Relaxed structures from a DFT study of an adlayer of CH on Si-terminated Mo5Si3(110)

They can include metastable forms and reference structures, such as a clean host or a free molecule. Learned potentials proposed many of the starting structures, and made any amorphous part.

A slab (C14H14Mo30Si24), relaxed in rev-vdW-DF2 with the first 21 atoms held:
82
Lattice="10.0396 0 0 -0.743 10.012 0 0 0 22.5" pbc="T T F"
Si 9.141 0.834 6
Si 7.344 2.503 6
Si 5.547 4.172 6
Si 3.75 5.84 6
Si 1.953 7.509 6
Si 0.156 9.178 6
Mo 6.842 0.161 7.01
Mo 1.4 1.508 7.01
Mo 3.248 3.498 7.01
Mo 7.846 4.845 7.01
Mo -0.346 6.835 7.01
Mo 4.251 8.183 7.01
Si 4.121 0.834 7.129
Si 0.527 4.172 7.129
Si 6.973 7.509 7.129
Mo 8.93 2.409 8.058
Mo 5.758 2.597 8.058
Mo 5.335 5.746 8.058
Mo 2.164 5.935 8.058
Mo 1.741 9.083 8.058
Mo 8.61 9.272 8.058
Si 7.242 4.214 9.338
Si 0.24 7.484 9.338
Mo 4.993 0.024 9.396
Si 0.752 0.834 9.385
Mo 3.211 1.68 9.352
Si 3.872 4.195 9.385
Mo -0.365 5 9.428
Mo 6.062 8.355 9.424
Si 7.473 0.831 9.461
Mo 7.831 6.713 9.483
Si 3.63 7.503 9.463
Mo 1.401 3.361 9.556
Mo 5.876 2.688 10.652
Mo 1.658 8.961 10.652
Mo 8.984 2.42 10.752
Mo 5.258 5.766 10.808
Mo 2.154 5.881 10.753
Mo 8.583 9.351 10.808
Si 4.079 0.876 11.567
Mo 1.487 1.28 11.811
Mo 3.489 3.435 11.812
Mo 7.75 4.732 11.764
Mo -0.242 6.94 11.763
Si 7.097 7.394 11.806
Mo 6.654 0.215 11.922
Mo 4.183 8.368 11.921
Si 0.819 3.9 11.961
C 4.98 2.019 12.719
C 5.489 6.916 12.707
C 7.454 9.03 12.708
C 2.263 9.902 12.717
C 9.201 3.498 12.789
C 1.095 5.58 12.791
C 8.289 6.286 12.947
Si 6.657 2.698 13.146
C 2 2.805 13.057
Si 1.707 8.179 13.143
Si 9.109 1.706 13.234
Si 5.364 5.041 13.182
Si 2.873 5.803 13.241
Si 9.316 9.296 13.179
H 3.287 0.177 13.747
H 4.715 1.712 13.747
C 0.511 0.87 13.84
C 7.456 1.226 13.783
H 9.268 4.014 13.759
C 6.837 4.325 13.847
C 3.82 4.431 13.846
H 0.571 5.482 13.753
H 5.736 7.146 13.763
C 3.233 7.489 13.781
C 0.099 7.88 13.846
H 7.251 8.768 13.765
H 8.116 6.449 14.02
H 1.842 2.953 14.134
H 7.262 0.8 14.774
H 1.056 1.004 14.777
H 3.729 3.873 14.78
H 7.381 4.557 14.763
H -0.092 7.322 14.764
H 3.644 7.715 14.772

A slab (C15H15Mo30Si24), relaxed in rev-vdW-DF2 with the first 21 atoms held:
84
Lattice="10.0396 0 0 -0.743 10.012 0 0 0 22.5" pbc="T T F"
Si 9.141 0.834 6
Si 7.344 2.503 6
Si 5.547 4.172 6
Si 3.75 5.84 6
Si 1.953 7.509 6
Si 0.156 9.178 6
Mo 6.842 0.161 7.01
Mo 1.4 1.508 7.01
Mo 3.248 3.498 7.01
Mo 7.846 4.845 7.01
Mo -0.346 6.835 7.01
Mo 4.251 8.183 7.01
Si 4.121 0.834 7.129
Si 0.527 4.172 7.129
Si 6.973 7.509 7.129
Mo 8.93 2.409 8.058
Mo 5.758 2.597 8.058
Mo 5.335 5.746 8.058
Mo 2.164 5.935 8.058
Mo 1.741 9.083 8.058
Mo 8.61 9.272 8.058
Si 7.252 4.218 9.334
Si 0.235 7.474 9.334
Mo 5.002 0.017 9.421
Si 0.751 0.838 9.375
Si 7.482 0.838 9.447
Mo 3.217 1.674 9.382
Si 3.868 4.195 9.375
Mo -0.359 4.995 9.427
Si 3.623 7.494 9.447
Mo 6.059 8.357 9.438
Mo 1.403 3.359 9.545
Mo 7.829 6.713 9.488
Mo 5.894 2.704 10.639
Mo 1.645 8.94 10.639
Mo 8.967 2.408 10.812
Mo 5.266 5.765 10.779
Mo 2.168 5.898 10.812
Mo 8.585 9.341 10.779
Si 4.1 0.855 11.588
Mo 1.44 1.236 11.808
Mo 3.523 3.479 11.808
Mo 7.753 4.781 11.759
Mo -0.289 6.932 11.759
Si 7.067 7.421 11.811
Mo 6.74 0.293 11.988
Si 0.88 3.845 11.95
Mo 4.111 8.275 11.988
C 5.026 1.997 12.714
C 9.264 3.491 12.744
C 1.109 5.522 12.745
C 5.487 6.857 12.742
C 7.513 9.038 12.742
C 2.286 9.858 12.713
C 2.056 2.752 13.026
C 8.248 6.324 12.965
Si 6.703 2.707 13.125
Si 1.702 8.133 13.125
Si 5.296 4.995 13.155
Si -0.684 9.367 13.155
H 9.005 4.309 13.438
H 0.276 5.716 13.442
C 5.106 9.242 13.383
Si 9.2 1.835 13.454
Si 2.758 5.708 13.452
H 3.237 0.146 13.756
H 4.742 1.767 13.756
C 6.801 4.334 13.814
H 5.884 6.99 13.771
C 0.086 7.916 13.814
H 7.41 8.633 13.771
C 0.577 0.892 13.908
C 7.549 1.315 13.869
C 3.802 4.365 13.908
C 3.152 7.393 13.87
H 8.061 6.499 14.034
H 1.895 2.901 14.1
H 5.213 9.142 14.482
H 1.218 0.944 14.79
H 7.274 0.863 14.828
H 3.796 3.722 14.789
H 7.302 4.587 14.751
H -0.129 7.397 14.75
H 3.582 7.7 14.829

A slab (C15H15Mo30Si24), relaxed in rev-vdW-DF2 with the first 21 atoms held:
84
Lattice="10.0396 0 0 -0.743 10.012 0 0 0 22.5" pbc="T T F"
Si 9.141 0.834 6
Si 7.344 2.503 6
Si 5.547 4.172 6
Si 3.75 5.84 6
Si 1.953 7.509 6
Si 0.156 9.178 6
Mo 6.842 0.161 7.01
Mo 1.4 1.508 7.01
Mo 3.248 3.498 7.01
Mo 7.846 4.845 7.01
Mo -0.346 6.835 7.01
Mo 4.251 8.183 7.01
Si 4.121 0.834 7.129
Si 0.527 4.172 7.129
Si 6.973 7.509 7.129
Mo 8.93 2.409 8.058
Mo 5.758 2.597 8.058
Mo 5.335 5.746 8.058
Mo 2.164 5.935 8.058
Mo 1.741 9.083 8.058
Mo 8.61 9.272 8.058
Si 7.407 0.811 9.371
Si 0.818 0.864 9.384
Mo 3.232 1.689 9.427
Si 3.884 4.178 9.425
Si 7.207 4.181 9.379
Mo 9.64 5.009 9.388
Si 0.31 7.481 9.375
Si 3.634 7.51 9.378
Mo 4.976 0.013 9.491
Mo 1.411 3.378 9.454
Mo 7.836 6.712 9.531
Mo 6.066 8.329 9.452
Mo 8.839 2.299 10.657
Mo 5.827 2.625 10.743
Mo 2.228 5.993 10.73
Mo 8.665 9.314 10.651
Mo 5.366 5.705 10.787
Mo 1.668 9.062 10.766
Si 0.483 4.249 11.638
Si 4.283 0.692 11.803
Mo 7.848 4.739 11.826
Mo -0.282 6.994 11.832
Mo 4.092 8.085 11.848
Mo 7.07 0.061 11.853
Mo 1.314 1.574 11.854
Mo 3.245 3.543 11.921
Si 7.071 7.448 11.971
C 2.626 0.161 12.67
C 4.732 2.28 12.703
C 9.295 3.329 12.684
C 1.135 5.644 12.708
C 5.415 6.718 12.7
Si 8.946 1.484 13.046
C 4.688 9.576 13.008
Si 6.569 2.621 13.115
C 8.31 6.212 13.064
Si 5.326 4.903 13.186
Si 2.914 6.048 13.181
Si 1.601 8.387 13.223
C 2.033 2.752 13.251
C 7.136 8.726 13.382
Si 8.936 8.988 13.396
H 3.009 0.393 13.685
C 0.346 0.655 13.663
H 9.541 3.502 13.749
H 0.947 5.209 13.709
C 7.362 1.217 13.82
H 4.596 2.026 13.774
C 6.84 4.234 13.82
H 5.598 6.924 13.771
C 3.719 4.614 13.882
C 3.118 7.684 13.855
C 0.091 7.816 13.994
H 8.135 6.373 14.136
H 4.544 9.799 14.076
H 1.862 2.847 14.34
H 6.519 8.589 14.285
H 0.809 0.835 14.641
H 7.21 0.753 14.796
H 3.501 4.153 14.847
H 7.312 4.43 14.785
H 0.071 7.087 14.805
H 3.615 7.918 14.799

A slab (C15H15Mo30Si24), relaxed in rev-vdW-DF2 with the first 21 atoms held:
84
Lattice="10.0396 0 0 -0.743 10.012 0 0 0 22.5" pbc="T T F"
Si 9.141 0.834 6
Si 7.344 2.503 6
Si 5.547 4.172 6
Si 3.75 5.84 6
Si 1.953 7.509 6
Si 0.156 9.178 6
Mo 6.842 0.161 7.01
Mo 1.4 1.508 7.01
Mo 3.248 3.498 7.01
Mo 7.846 4.845 7.01
Mo -0.346 6.835 7.01
Mo 4.251 8.183 7.01
Si 4.121 0.834 7.129
Si 0.527 4.172 7.129
Si 6.973 7.509 7.129
Mo 8.93 2.409 8.058
Mo 5.758 2.597 8.058
Mo 5.335 5.746 8.058
Mo 2.164 5.935 8.058
Mo 1.741 9.083 8.058
Mo 8.61 9.272 8.058
Si 0.79 0.846 9.404
Si 7.455 0.819 9.404
Mo 3.211 1.68 9.389
Si 3.863 4.156 9.404
Si 7.235 4.186 9.402
Mo 9.656 5.017 9.388
Si 0.267 7.493 9.402
Si 3.64 7.523 9.404
Mo 6.062 8.355 9.388
Mo 4.993 0.025 9.482
Mo 1.399 3.362 9.483
Mo 7.844 6.7 9.482
Mo 8.869 2.319 10.736
Mo 5.844 2.667 10.734
Mo 5.274 5.657 10.739
Mo 2.25 6.002 10.736
Mo 1.679 8.993 10.735
Mo 8.694 9.341 10.739
Si 4.068 0.883 11.647
Si 0.475 4.22 11.648
Si 6.921 7.556 11.649
Mo 6.857 0.19 11.938
Mo 1.375 1.486 11.936
Mo 3.267 3.524 11.936
Mo 7.82 4.824 11.933
Mo -0.326 6.864 11.932
Mo 4.224 8.165 11.938
C 2.763 0.09 12.712
C 4.763 2.243 12.711
C 9.207 3.431 12.711
C 1.166 5.583 12.711
C 5.612 6.769 12.712
C 7.609 8.921 12.712
Si 8.938 1.61 13.151
Si 6.558 2.651 13.151
Si 5.344 4.949 13.155
Si 2.962 5.985 13.151
C 8.453 6.135 13.246
Si 1.747 8.282 13.153
Si -0.635 9.323 13.155
C 2.008 2.797 13.25
C 4.861 9.47 13.255
H 3.129 0.262 13.743
H 4.62 1.867 13.743
H 9.572 3.6 13.743
H 1.024 5.206 13.743
H 5.981 6.938 13.743
H 7.468 8.54 13.743
C 0.369 0.917 13.869
C 7.356 1.235 13.868
C 6.815 4.256 13.869
C 3.761 4.57 13.869
C 3.218 7.59 13.869
C 0.165 7.908 13.869
H 1.79 2.999 14.313
H 8.235 6.337 14.309
H 4.645 9.67 14.319
H 7.19 0.795 14.854
H 0.795 1.115 14.855
H 3.595 4.13 14.854
H 7.246 4.451 14.854
H 0.002 7.463 14.854
H 3.645 7.788 14.855

A slab (C15H15Mo30Si24), relaxed in rev-vdW-DF2 with the first 21 atoms held:
84
Lattice="10.0396 0 0 -0.743 10.012 0 0 0 22.5" pbc="T T F"
Si 9.141 0.834 6
Si 7.344 2.503 6
Si 5.547 4.172 6
Si 3.75 5.84 6
Si 1.953 7.509 6
Si 0.156 9.178 6
Mo 6.842 0.161 7.01
Mo 1.4 1.508 7.01
Mo 3.248 3.498 7.01
Mo 7.846 4.845 7.01
Mo -0.346 6.835 7.01
Mo 4.251 8.183 7.01
Si 4.121 0.834 7.129
Si 0.527 4.172 7.129
Si 6.973 7.509 7.129
Mo 8.93 2.409 8.058
Mo 5.758 2.597 8.058
Mo 5.335 5.746 8.058
Mo 2.164 5.935 8.058
Mo 1.741 9.083 8.058
Mo 8.61 9.272 8.058
Si 0.806 0.862 9.334
Si 7.433 0.833 9.387
Mo 3.23 1.678 9.415
Si 3.89 4.171 9.391
Si 7.202 4.19 9.377
Mo 9.639 5.005 9.41
Si 0.303 7.468 9.37
Si 3.633 7.488 9.397
Mo 4.98 0.015 9.491
Mo 1.398 3.389 9.479
Mo 7.832 6.718 9.521
Mo 6.065 8.343 9.455
Mo 8.887 2.343 10.712
Mo 5.822 2.623 10.726
Mo 1.674 9.024 10.745
Mo 8.681 9.334 10.656
Mo 5.319 5.72 10.792
Mo 2.184 5.958 10.767
Mo 1.382 1.466 11.728
Si 4.277 0.719 11.8
Mo 3.315 3.578 11.832
Si 0.612 4.082 11.793
Mo 7.767 4.769 11.814
Mo -0.331 7.039 11.826
Mo 7.076 0.068 11.864
Mo 4.05 8.103 11.88
Si 7.03 7.485 11.967
C 2.658 0.135 12.688
C 4.74 2.299 12.711
C 9.142 3.443 12.71
C 1.054 5.691 12.703
C 5.377 6.724 12.703
C 1.836 2.897 13.033
C 8.264 6.26 13.045
C 4.687 9.6 13.018
Si 8.987 1.556 13.056
Si 6.567 2.639 13.118
Si 5.265 4.913 13.197
Si 2.845 6.02 13.21
Si 1.583 8.373 13.218
C 7.112 8.754 13.407
Si 8.915 9.029 13.397
C 0.379 0.686 13.625
H 3.002 0.38 13.716
H 0.814 5.337 13.726
C 7.396 1.241 13.814
H 4.551 2.068 13.779
H 9.344 3.606 13.788
C 6.785 4.261 13.828
H 5.593 6.948 13.765
C 3.656 4.579 13.874
C 3.094 7.659 13.868
C 0.059 7.849 13.996
H 1.623 3.044 14.105
H 8.099 6.396 14.122
H 4.546 9.821 14.088
H 6.498 8.611 14.311
H 0.884 0.864 14.581
H 7.235 0.785 14.792
H 3.443 4.058 14.809
H 7.274 4.475 14.78
H 0.025 7.119 14.805
H 3.573 7.899 14.82
